Relaxed point defects in CuBS2 (I-42d)

Each is one defect in a periodic cell, named by the atoms that it adds and removes. Nearby atoms may have rearranged, and its site needn't be the most stable one. Unless it was free, the lattice is the bulk crystal's, which may come from another functional.

One interstitial H atom (B16Cu16HS32, charge +1), relaxed in r2SCAN+rVV10:
65
Lattice="-9.9456 0 0 0 -9.9456 0 -4.9728 -4.9728 9.0175" pbc="T T T"
B -2.489 -7.437 0.017
Cu -9.936 -4.965 0.002
B -7.438 -2.497 0.025
B -2.497 -2.534 0.014
H -8.875 -9.458 0.298
S -3.447 -8.708 1.121
S -6.434 -6.191 1.139
S -1.499 -6.199 1.134
S -3.47 -3.755 1.138
S -8.418 -3.734 1.131
S -6.449 -1.235 1.135
S -8.315 -8.577 1.218
S -1.525 -1.31 1.177
Cu -4.938 -7.461 2.247
Cu -9.945 -7.431 2.249
B -7.384 -10.001 2.328
B -2.475 -9.946 2.264
B -7.431 -4.962 2.266
B -2.474 -4.976 2.277
Cu -9.918 -2.522 2.267
Cu -4.945 -2.491 2.264
S -8.694 -10.933 3.379
S -3.715 -10.925 3.388
S -11.164 -8.965 3.368
S -6.184 -8.962 3.399
S -8.683 -5.951 3.384
S -3.719 -5.958 3.397
S -11.175 -3.998 3.401
S -6.2 -3.986 3.393
Cu -12.421 -12.428 4.507
Cu -7.452 -12.427 4.509
B -4.942 -9.951 4.521
B -9.926 -9.941 4.514
Cu -12.407 -7.46 4.496
Cu -7.448 -7.455 4.503
B -9.926 -4.979 4.521
B -4.957 -4.974 4.517
S -10.902 -11.19 5.626
S -5.929 -11.187 5.628
S -8.947 -8.698 5.637
S -3.967 -8.703 5.631
S -10.903 -6.221 5.637
S -5.943 -6.221 5.636
S -8.934 -3.734 5.649
S -3.97 -3.727 5.647
B -4.93 -12.411 6.749
Cu -7.444 -9.957 6.733
Cu -12.394 -9.936 6.74
B -4.964 -7.485 6.747
Cu -12.393 -4.966 6.749
B -9.913 -12.425 6.756
B -9.924 -7.46 6.769
Cu -7.431 -4.976 6.802
S -11.167 -13.4 7.884
S -6.207 -13.348 7.887
S -13.65 -11.417 7.885
S -8.69 -11.438 7.887
S -6.212 -8.461 7.888
S -11.18 -8.435 7.896
S -13.642 -6.493 7.864
S -8.689 -6.49 7.903
Cu -5.367 -5.251 8.639
B -12.356 -12.351 8.97
Cu -9.931 -9.938 9
Cu -9.93 -4.967 9.005

One interstitial H atom (B16Cu16HS32, charge -1), loosely relaxed in r2SCAN+rVV10:
65
Lattice="-9.9456 0 0 0 -9.9456 0 -4.9728 -4.9728 9.0175" pbc="T T T"
B -2.457 -7.474 0
B -8.101 -7.039 0.519
S -3.442 -8.722 1.119
H -8.889 -6.404 1.118
S -1.482 -6.218 1.127
S -3.458 -3.761 1.095
S -8.418 -3.726 1.114
S -1.5 -1.267 1.109
S -6.439 -1.233 1.09
S -8.518 -8.793 1.191
S -6.528 -6.205 1.166
B -7.437 -9.97 2.241
B -2.479 -9.98 2.244
Cu -4.981 -7.472 2.196
B -2.465 -4.985 2.244
Cu -9.946 -2.51 2.219
Cu -4.958 -2.494 2.199
B -7.404 -4.936 2.296
Cu -10.043 -7.476 2.427
S -3.724 -5.976 3.35
S -8.683 -10.963 3.36
S -3.734 -10.96 3.363
S -11.217 -9.045 3.419
S -6.199 -8.98 3.363
S -8.673 -5.938 3.438
S -11.171 -4.01 3.379
S -6.165 -3.973 3.38
B -9.918 -9.999 4.505
B -4.955 -9.965 4.489
Cu -12.412 -7.455 4.481
Cu -7.43 -7.472 4.498
B -9.908 -4.985 4.535
B -4.934 -4.977 4.497
Cu -12.408 -2.487 4.5
Cu -7.419 -2.478 4.465
S -10.853 -11.241 5.621
S -5.941 -11.201 5.604
S -8.932 -8.726 5.62
S -3.966 -8.715 5.617
S -10.91 -6.235 5.63
S -5.912 -6.228 5.611
S -8.868 -3.751 5.586
S -3.968 -3.744 5.627
B -4.96 -12.435 6.745
Cu -12.353 -9.958 6.703
Cu -7.432 -9.978 6.743
B -9.92 -7.482 6.744
B -4.935 -7.467 6.746
B -9.874 -12.553 6.75
Cu -7.416 -5.007 6.75
Cu -12.378 -4.93 6.772
S -11.093 -13.397 7.836
S -13.658 -11.439 7.768
S -6.191 -13.427 7.886
S -8.655 -11.493 7.87
S -11.161 -8.46 7.883
S -6.218 -8.43 7.853
S -13.636 -6.489 7.86
S -8.685 -6.499 7.867
Cu -4.992 -9.911 8.912
Cu -9.908 -4.954 8.944
Cu -9.946 -10.019 8.987
B -12.401 -7.468 9.012
B -7.456 -7.479 8.994
Cu -4.97 -5.018 8.981

One interstitial H atom (B16Cu16HS32, atomic moments summing to 0.9 μB), loosely relaxed in r2SCAN+rVV10:
65
Lattice="-9.9456 0 0 0 -9.9456 0 -4.9728 -4.9728 9.0175" pbc="T T T"
B -7.428 -2.494 -0.001
B -8.096 -7.062 0.512
S -3.444 -8.719 1.113
H -8.91 -6.426 1.115
S -1.488 -6.218 1.122
S -3.46 -3.762 1.093
S -8.411 -3.721 1.13
S -1.503 -1.265 1.111
S -6.438 -1.232 1.099
S -8.506 -8.815 1.167
S -6.54 -6.21 1.167
B -2.475 -9.966 2.242
Cu -4.979 -7.469 2.194
B -2.471 -4.986 2.242
Cu -9.956 -2.516 2.219
Cu -4.941 -2.492 2.208
B -7.431 -9.979 2.264
B -7.4 -4.929 2.306
Cu -9.97 -7.48 2.362
S -8.693 -10.967 3.364
S -3.724 -10.948 3.367
S -11.202 -9.007 3.4
S -6.198 -8.975 3.366
S -3.731 -5.973 3.35
S -11.176 -4.014 3.378
S -6.163 -3.963 3.385
S -8.659 -5.926 3.453
B -9.919 -9.984 4.505
B -4.955 -9.958 4.492
Cu -7.427 -7.473 4.503
Cu -2.472 -7.454 4.483
B -9.913 -4.977 4.534
B -4.941 -4.976 4.503
Cu -12.405 -2.486 4.488
Cu -7.42 -2.477 4.468
S -10.862 -11.229 5.617
S -5.943 -11.199 5.602
S -8.931 -8.722 5.625
S -3.963 -8.714 5.624
S -10.906 -6.244 5.625
S -5.916 -6.226 5.618
S -8.874 -3.745 5.583
S -3.964 -3.736 5.626
B -9.88 -12.539 6.74
B -4.968 -12.437 6.743
Cu -12.362 -9.964 6.718
Cu -7.435 -9.983 6.749
B -4.942 -7.469 6.748
Cu -7.424 -5.005 6.748
B -9.92 -7.483 6.754
Cu -12.379 -4.97 6.754
S -11.104 -13.419 7.801
S -13.662 -11.446 7.781
S -6.194 -13.427 7.885
S -8.665 -11.49 7.871
S -11.164 -8.466 7.891
S -6.214 -8.442 7.858
S -13.643 -6.494 7.867
S -8.686 -6.493 7.874
Cu -4.958 -9.908 8.934
Cu -9.913 -4.94 8.942
B -7.436 -12.447 9.01
Cu -9.947 -10.024 8.991
B -7.457 -7.48 8.998
Cu -4.976 -5.026 8.976
